Relaxed point defects in NdCd4 (Imma)

Each is one defect in a periodic cell, named by the atoms that it adds and removes. Nearby atoms may have rearranged, and its site needn't be the most stable one. Unless it was free, the lattice is the bulk crystal's, which may come from another functional.

One interstitial H atom (Cd8HNd2), relaxed in r2SCAN with the lattice free:
11
Lattice="-4.964 -0.0346 0.0141 -0.0453 -6.6896 -0.1178 7.3576 -9.8492 7.1883" pbc="T T T"
Cd -0.058 -6.69 -0.077
Cd -0.014 -3.152 0.053
Nd -2.56 -4.885 1.423
Cd -2.584 -8.211 1.703
Cd -0.17 -10.017 2.804
Cd -0.06 -6.56 2.835
Cd 2.291 -9.946 4.31
Cd 2.435 -6.552 4.335
Cd 4.731 -8.353 5.375
Nd 4.825 -11.652 5.683
H 5.393 -13.611 6.714
